Relaxed structures: SnAsTe3

In a sheet of SnAsTe3, one As atom in 7 was replaced by Al, P or Pb. All runs used one cell of 35 atoms, in which the atoms and the in-plane lattice relaxed.

A sheet of SnAsTe3, relaxed in r2SCAN:
35
Lattice="-2.066 10.7351 0 -8.2639 -7.1568 0 0 0 20.2707" pbc="T T F"
Te -8.264 -2.386 6.557
Te -4.132 -2.386 6.557
Te -6.198 1.193 6.557
Te -2.066 1.193 6.557
Te -8.264 4.771 6.557
Te -4.132 4.771 6.557
Te -2.066 8.35 6.557
As -6.198 -3.578 8.117
As -8.264 0 8.117
As -4.132 0 8.117
As 0 0 8.117
As -6.198 3.578 8.117
As -2.066 3.578 8.117
As -4.132 7.157 8.117
Te -8.264 -4.771 9.934
Te -6.198 -1.193 9.934
Te -2.066 -1.193 9.934
Te -8.264 2.386 9.934
Te -4.132 2.386 9.934
Te -6.198 5.964 9.934
Te -2.066 5.964 9.934
Sn -8.264 -2.386 12.001
Sn -4.132 -2.386 12.001
Sn -6.198 1.193 12.001
Sn -2.066 1.193 12.001
Sn -8.264 4.771 12.001
Sn -4.132 4.771 12.001
Sn -2.066 8.35 12.001
Te -6.198 -3.578 13.693
Te -8.264 0 13.693
Te -4.132 0 13.693
Te 0 0 13.693
Te -6.198 3.578 13.693
Te -2.066 3.578 13.693
Te -4.132 7.157 13.693

A sheet of SnAsTe3, relaxed in PBEsol:
35
Lattice="-2.0365 10.5821 0 -8.1461 -7.0548 0 0 0 20.2707" pbc="T T F"
Te -8.146 -2.352 6.568
Te -4.073 -2.352 6.568
Te -6.11 1.176 6.568
Te -2.037 1.176 6.568
Te -8.146 4.703 6.568
Te -4.073 4.703 6.568
Te -2.037 8.231 6.568
As -6.11 -3.527 8.135
As -8.146 0 8.135
As -4.073 0 8.135
As 0 0 8.135
As -6.11 3.527 8.135
As -2.037 3.527 8.135
As -4.073 7.055 8.135
Te -8.146 -4.703 9.922
Te -6.11 -1.176 9.922
Te -2.037 -1.176 9.922
Te -8.146 2.352 9.922
Te -4.073 2.352 9.922
Te -6.11 5.879 9.922
Te -2.037 5.879 9.922
Sn -8.146 -2.352 11.984
Sn -4.073 -2.352 11.984
Sn -6.11 1.176 11.984
Sn -2.037 1.176 11.984
Sn -8.146 4.703 11.984
Sn -4.073 4.703 11.984
Sn -2.037 8.231 11.984
Te -6.11 -3.527 13.692
Te -8.146 0 13.692
Te -4.073 0 13.692
Te 0 0 13.692
Te -6.11 3.527 13.692
Te -2.037 3.527 13.692
Te -4.073 7.055 13.692

A sheet of SnAsTe3, relaxed in HSE06:
35
Lattice="-2.0519 10.6622 0 -8.2078 -7.1082 0 0 0 20.2707" pbc="T T F"
Te -8.208 -2.369 6.577
Te -4.104 -2.369 6.577
Te -6.156 1.185 6.577
Te -2.052 1.185 6.577
Te -8.208 4.739 6.577
Te -4.104 4.739 6.577
Te -2.052 8.293 6.577
As -6.156 -3.554 8.122
As -8.208 0 8.122
As -4.104 0 8.122
As 0 0 8.122
As -6.156 3.554 8.122
As -2.052 3.554 8.122
As -4.104 7.108 8.122
Te -8.208 -4.739 9.926
Te -6.156 -1.185 9.926
Te -2.052 -1.185 9.926
Te -8.208 2.369 9.926
Te -4.104 2.369 9.926
Te -6.156 5.923 9.926
Te -2.052 5.923 9.926
Sn -8.208 -2.369 11.993
Sn -4.104 -2.369 11.993
Sn -6.156 1.185 11.993
Sn -2.052 1.185 11.993
Sn -8.208 4.739 11.993
Sn -4.104 4.739 11.993
Sn -2.052 8.293 11.993
Te -6.156 -3.554 13.683
Te -8.208 0 13.683
Te -4.104 0 13.683
Te 0 0 13.683
Te -6.156 3.554 13.683
Te -2.052 3.554 13.683
Te -4.104 7.108 13.683

A sheet of SnAsTe3, relaxed in HISS:
35
Lattice="-2.0468 10.6357 0 -8.1874 -7.0905 0 0 0 20.2707" pbc="T T F"
Te -8.187 -2.363 6.595
Te -4.094 -2.363 6.595
Te -6.141 1.182 6.595
Te -2.047 1.182 6.595
Te -8.187 4.727 6.595
Te -4.094 4.727 6.595
Te -2.047 8.272 6.595
As -6.141 -3.545 8.125
As -8.187 0 8.125
As -4.094 0 8.125
As 0 0 8.125
As -6.141 3.545 8.125
As -2.047 3.545 8.125
As -4.094 7.09 8.125
Te -8.187 -4.727 9.935
Te -6.141 -1.182 9.935
Te -2.047 -1.182 9.935
Te -8.187 2.363 9.935
Te -4.094 2.363 9.935
Te -6.141 5.909 9.935
Te -2.047 5.909 9.935
Sn -8.187 -2.363 11.988
Sn -4.094 -2.363 11.988
Sn -6.141 1.182 11.988
Sn -2.047 1.182 11.988
Sn -8.187 4.727 11.988
Sn -4.094 4.727 11.988
Sn -2.047 8.272 11.988
Te -6.141 -3.545 13.658
Te -8.187 0 13.658
Te -4.094 0 13.658
Te 0 0 13.658
Te -6.141 3.545 13.658
Te -2.047 3.545 13.658
Te -4.094 7.09 13.658

Al substituting for As in a sheet of SnAsTe3, 1 in 7, relaxed in r2SCAN:
35
Lattice="-2.0652 10.7309 0 -8.2607 -7.1539 0 0 0 20.2707" pbc="T T F"
Te -8.259 -2.396 6.547
Te -4.121 -2.378 6.547
Te -6.206 1.197 6.547
Te -2.005 1.153 6.627
Te -8.325 4.737 6.627
Te -4.13 4.769 6.565
Te -2.061 8.418 6.627
As -6.204 -3.591 8.09
As -8.269 0.015 8.09
As -4.114 0 8.09
As -6.188 3.577 8.112
As -2.069 3.584 8.112
As -4.134 7.148 8.112
Al 0 0 8.192
Te -8.258 -4.845 9.901
Te -6.195 -1.192 9.947
Te -2.001 -1.152 9.901
Te -8.328 2.42 9.901
Te -4.129 2.384 9.938
Te -6.197 5.96 9.938
Te -2.066 5.963 9.938
Sn -8.261 -2.398 11.968
Sn -4.118 -2.378 11.968
Sn -6.207 1.2 11.968
Sn -2.048 1.19 12.024
Sn -8.271 4.756 12.024
Sn -4.13 4.769 11.981
Sn -2.071 8.362 12.024
Te -6.173 -3.561 13.663
Te -8.258 -0.027 13.663
Te -4.155 0.011 13.663
Te 0 0 13.746
Te -6.192 3.57 13.687
Te -2.061 3.584 13.687
Te -4.138 7.154 13.687

Al substituting for As in a sheet of SnAsTe3, 1 in 7, relaxed in PBEsol:
35
Lattice="-2.0356 10.5774 0 -8.1425 -7.0516 0 0 0 20.2707" pbc="T T F"
Te -8.141 -2.355 6.561
Te -4.068 -2.347 6.561
Te -1.969 1.147 6.629
Te -6.111 1.176 6.561
Te -8.2 4.658 6.629
Te -4.071 4.701 6.579
Te -2.044 8.299 6.629
As -6.109 -3.534 8.115
As -8.149 0.006 8.115
As -4.063 0.002 8.115
As -6.101 3.524 8.131
As -2.037 3.532 8.131
As -4.076 7.047 8.131
Al 0 0 8.188
Te -8.14 -4.771 9.899
Te -6.107 -1.175 9.912
Te -1.977 -1.138 9.899
Te -4.063 2.347 9.923
Te -8.204 2.383 9.899
Te -6.114 5.871 9.923
Te -2.036 5.885 9.923
Sn -8.144 -2.367 11.95
Sn -4.057 -2.344 11.95
Sn -6.12 1.184 11.95
Sn -2.022 1.17 12.009
Sn -8.154 4.692 12.009
Sn -4.071 4.701 11.97
Sn -2.038 8.241 12.009
Te -6.086 -3.505 13.666
Te -8.135 -0.028 13.666
Te -4.1 0.008 13.666
Te 0 0 13.744
Te -6.102 3.515 13.687
Te -2.028 3.535 13.687
Te -4.083 7.053 13.687

Al substituting for As in a sheet of SnAsTe3, 1 in 7, relaxed in HSE06:
35
Lattice="-2.0508 10.6563 0 -8.2032 -7.1042 0 0 0 20.2707" pbc="T T F"
Te -8.203 -2.387 6.563
Te -4.086 -2.358 6.563
Te -2.004 1.145 6.646
Te -6.169 1.193 6.563
Te -8.26 4.715 6.646
Te -4.102 4.736 6.583
Te -2.041 8.348 6.646
As -6.172 -3.579 8.09
As -8.217 0.031 8.09
As -4.068 -0.003 8.09
As -6.133 3.54 8.121
As -2.05 3.575 8.121
As -4.122 7.093 8.121
Al 0 0 8.204
Te -8.198 -4.808 9.886
Te -1.991 -1.144 9.886
Te -8.268 2.399 9.886
Te -4.102 2.368 9.931
Te -6.152 5.921 9.931
Te -2.051 5.92 9.931
Te -6.152 -1.184 9.967
Sn -8.205 -2.386 11.946
Sn -4.085 -2.361 11.946
Sn -6.167 1.195 11.946
Sn -2.021 1.178 12.036
Sn -8.223 4.713 12.036
Sn -4.102 4.736 11.962
Sn -2.061 8.317 12.036
Te -6.125 -3.526 13.641
Te -8.194 -0.037 13.641
Te -4.138 0.01 13.641
Te -6.139 3.538 13.676
Te -2.046 3.571 13.676
Te -4.12 7.099 13.676
Te 0 0 13.776

P substituting for As in a sheet of SnAsTe3, 1 in 7, relaxed in r2SCAN (doubtful: the cells may differ in a second way, such as a distortion that only some of them made, so their differences needn't come from the stated change):
35
Lattice="-2.084 10.8288 0 -8.336 -7.2192 0 0 0 20.2707" pbc="T T F"
Te -2.048 0.891 6.475
Te -8.625 4.938 6.475
Te -1.832 8.61 6.475
Te -4.231 -2.513 6.574
Te -8.396 -2.298 6.574
Te -6.128 1.202 6.574
Te -4.168 4.813 6.67
P 0 0 7.699
As -6.48 -3.678 8.082
As -3.995 -0.163 8.082
As -8.282 0.232 8.082
As -6.035 3.381 8.234
As -1.995 3.912 8.234
As -4.474 7.145 8.234
Te -4.146 2.351 9.916
Te -6.311 6.025 9.916
Te -2.047 6.063 9.916
Te -8.366 -4.79 9.966
Te -2.089 -1.24 9.966
Te -8.301 2.421 9.966
Te -6.252 -1.203 10.072
Sn -8.329 -2.461 11.887
Sn -4.124 -2.373 11.887
Sn -6.303 1.224 11.887
Sn -4.168 4.813 12.011
Sn -2.08 1.184 12.141
Sn -8.354 4.819 12.141
Sn -2.07 8.435 12.141
Te -6.231 -3.523 13.637
Te -8.272 -0.062 13.637
Te -4.254 -0.025 13.637
Te -6.22 3.543 13.696
Te -2.042 3.671 13.696
Te -4.242 7.225 13.696
Te 0 0 13.824

P substituting for As in a sheet of SnAsTe3, 1 in 7, relaxed in PBEsol:
35
Lattice="-2.0327 10.5623 0 -8.1309 -7.0415 0 0 0 20.2707" pbc="T T F"
Te -4.081 -2.369 6.564
Te -8.142 -2.323 6.564
Te -1.902 1.1 6.619
Te -6.071 1.171 6.564
Te -8.26 4.618 6.619
Te -4.065 4.694 6.575
Te -2.034 8.365 6.619
As -6.127 -3.536 8.137
As -8.129 0.033 8.137
As -4.038 -0.018 8.137
P 0 0 8.149
As -6.105 3.495 8.142
As -2.007 3.528 8.142
As -4.084 7.061 8.142
Te -8.134 -4.727 9.914
Te -6.098 -1.174 9.898
Te -2.003 -1.16 9.914
Te -4.063 2.344 9.907
Te -8.157 2.366 9.914
Te -6.102 5.868 9.907
Te -2.031 5.872 9.907
Sn -8.132 -2.36 11.949
Sn -4.054 -2.342 11.949
Sn -6.109 1.181 11.949
Sn -2.038 1.176 11.997
Sn -8.126 4.698 11.997
Sn -4.065 4.694 11.988
Sn -2.032 8.209 11.997
Te -6.092 -3.502 13.675
Te -8.118 -0.014 13.675
Te -4.084 -0.004 13.675
Te 0 0 13.699
Te -6.095 3.506 13.694
Te -2.021 3.531 13.694
Te -4.08 7.046 13.694

P substituting for As in a sheet of SnAsTe3, 1 in 7, relaxed in HSE06 (doubtful: the cells may differ in a second way, such as a distortion that only some of them made, so their differences needn't come from the stated change):
35
Lattice="-2.0824 10.8206 0 -8.3297 -7.2138 0 0 0 20.2707" pbc="T T F"
Te -2.035 0.865 6.517
Te -8.646 4.936 6.517
Te -1.814 8.626 6.517
Te -4.192 -2.522 6.587
Te -8.418 -2.322 6.587
Te -6.132 1.237 6.587
Te -4.165 4.809 6.698
P 0 0 7.73
As -6.574 -3.692 8.091
As -3.928 -0.241 8.091
As -8.24 0.326 8.091
As -5.982 3.353 8.24
As -1.995 3.963 8.24
As -4.518 7.111 8.24
Te -8.368 -4.76 9.933
Te -2.106 -1.26 9.933
Te -4.137 2.335 9.928
Te -8.268 2.414 9.933
Te -6.322 6.022 9.928
Te -2.036 6.071 9.928
Te -6.247 -1.202 10.088
Sn -8.311 -2.458 11.856
Sn -4.128 -2.362 11.856
Sn -6.303 1.213 11.856
Sn -4.165 4.809 11.907
Sn -2.054 1.166 12.191
Sn -8.376 4.803 12.191
Sn -2.065 8.459 12.191
Te -6.224 -3.496 13.608
Te -8.246 -0.076 13.608
Te -4.272 -0.035 13.608
Te -6.162 3.522 13.633
Te -2.051 3.723 13.633
Te -4.281 7.183 13.633
Te 0 0 13.925

Pb substituting for As in a sheet of SnAsTe3, 1 in 7, relaxed in r2SCAN (doubtful: the cells may differ in a second way, such as a distortion that only some of them made, so their differences needn't come from the stated change):
35
Lattice="-2.0963 10.8927 0 -8.3852 -7.2618 0 0 0 20.2707" pbc="T T F"
Te -2.507 1.354 6.438
Te -8.056 5.125 6.438
Te -2.015 8.045 6.438
Te -8.264 -2.509 6.477
Te -4.177 -2.272 6.477
Te -6.426 1.149 6.477
Te -4.193 4.841 6.77
As -6.152 -3.482 7.879
As -8.325 -0.193 7.879
As -4.39 0.044 7.879
Pb 0 0 7.993
As -2.303 3.467 8.257
As -6.327 3.892 8.257
As -3.948 7.164 8.257
Te -4.212 2.446 9.996
Te -2.109 6.023 9.996
Te -6.258 6.055 9.996
Te -8.368 -4.793 10.053
Te -6.289 -1.21 10.113
Te -2.147 -1.219 10.053
Te -8.352 2.382 10.053
Sn -2.044 1.256 11.957
Sn -8.372 4.773 11.957
Sn -4.193 4.841 12.007
Sn -2.162 8.494 11.957
Sn -8.327 -2.452 12.079
Sn -4.194 -2.354 12.079
Sn -6.345 1.176 12.079
Te 0 0 13.647
Te -6.268 -3.693 13.691
Te -8.449 0.013 13.691
Te -4.149 0.049 13.691
Te -6.291 3.641 13.698
Te -2.104 3.624 13.698
Te -4.183 7.259 13.698

Pb substituting for As in a sheet of SnAsTe3, 1 in 7, relaxed in PBEsol:
35
Lattice="-2.0528 10.6669 0 -8.2114 -7.1113 0 0 0 20.2707" pbc="T T F"
Te -2.4 1.363 6.449
Te -7.884 4.952 6.449
Te -2.033 7.907 6.449
Te -8.158 -2.426 6.613
Te -4.085 -2.296 6.613
Te -6.233 1.167 6.613
Te -4.106 4.741 6.649
Pb 0 0 7.892
As -6.072 -3.53 8.144
As -8.232 -0.088 8.144
As -4.171 0.062 8.144
As -6.147 3.582 8.155
As -2.082 3.552 8.155
As -4.089 7.088 8.155
Te -8.183 -4.683 9.977
Te -6.159 -1.185 10
Te -2.118 -1.189 9.977
Te -8.176 2.316 9.977
Te -4.105 2.396 9.969
Te -6.137 5.913 9.969
Te -2.075 5.914 9.969
Sn -8.21 -2.38 11.995
Sn -4.098 -2.365 11.995
Sn -6.167 1.189 11.995
Sn -2.043 1.198 11.955
Sn -8.205 4.726 11.955
Sn -4.106 4.741 12.033
Sn -2.069 8.299 11.955
Te -6.158 -3.575 13.673
Te -8.228 0.009 13.673
Te -4.089 0.01 13.673
Te 0 0 13.65
Te -2.041 3.545 13.698
Te -6.174 3.55 13.698
Te -4.103 7.127 13.698

Pb substituting for As in a sheet of SnAsTe3, 1 in 7, relaxed in HSE06 (doubtful: the cells may differ in a second way, such as a distortion that only some of them made, so their differences needn't come from the stated change):
35
Lattice="-2.0923 10.8717 0 -8.369 -7.2478 0 0 0 20.2707" pbc="T T F"
Te -8.221 -2.525 6.46
Te -4.164 -2.233 6.46
Te -6.446 1.134 6.46
Te -2.554 1.368 6.46
Te -8 5.152 6.46
Te -2 7.976 6.46
Te -4.185 4.832 6.842
As -6.118 -3.43 7.851
As -8.281 -0.235 7.851
As -4.432 0.041 7.851
Pb 0 0 8.025
As -2.342 3.408 8.284
As -6.339 3.948 8.284
As -3.873 7.14 8.284
Te -4.206 2.438 10.01
Te -6.247 6.048 10.01
Te -2.1 6.01 10.01
Te -8.336 -4.79 10.055
Te -6.277 -1.208 10.138
Te -2.145 -1.2 10.055
Te -8.349 2.366 10.055
Sn -2.024 1.256 11.931
Sn -8.362 4.749 11.931
Sn -2.168 8.491 11.931
Sn -4.185 4.832 11.981
Sn -8.298 -2.45 12.097
Sn -4.191 -2.337 12.097
Sn -6.342 1.163 12.097
Te 0 0 13.625
Te -6.249 -3.718 13.679
Te -8.465 0.023 13.679
Te -4.117 0.072 13.679
Te -2.121 3.61 13.67
Te -6.274 3.656 13.67
Te -4.158 7.23 13.67

Pb substituting for As in a sheet of SnAsTe3, 1 in 7, relaxed in HISS (doubtful: the cells may differ in a second way, such as a distortion that only some of them made, so their differences needn't come from the stated change):
35
Lattice="-2.1098 10.9631 0 -8.4394 -7.3087 0 0 0 20.2707" pbc="T T F"
Te -8.215 -2.579 6.406
Te -4.208 -2.171 6.406
Te -6.566 1.096 6.406
Te -2.675 1.38 6.504
Te -8.016 5.281 6.504
Te -1.968 7.956 6.504
Te -4.22 4.872 6.962
As -6.118 -3.369 7.781
As -8.298 -0.326 7.781
As -4.573 0.041 7.781
Pb 0 0 8.15
As -2.446 3.341 8.283
As -6.433 4.102 8.283
As -3.78 7.174 8.283
Te -8.417 -4.901 10.119
Te -2.096 -1.184 10.119
Te -8.476 2.432 10.119
Te -4.219 2.433 10.056
Te -6.332 6.092 10.056
Te -2.107 6.093 10.056
Te -6.33 -1.218 10.163
Sn -2.043 1.226 11.936
Sn -8.466 4.81 11.936
Sn -4.22 4.872 11.913
Sn -2.151 8.581 11.936
Sn -8.388 -2.408 12.107
Sn -4.27 -2.406 12.107
Sn -6.33 1.159 12.107
Te 0 0 13.591
Te -2.257 3.595 13.583
Te -6.308 3.811 13.583
Te -4.094 7.211 13.583
Te -6.391 -3.783 13.668
Te -4.078 0.012 13.668
Te -8.52 0.117 13.668
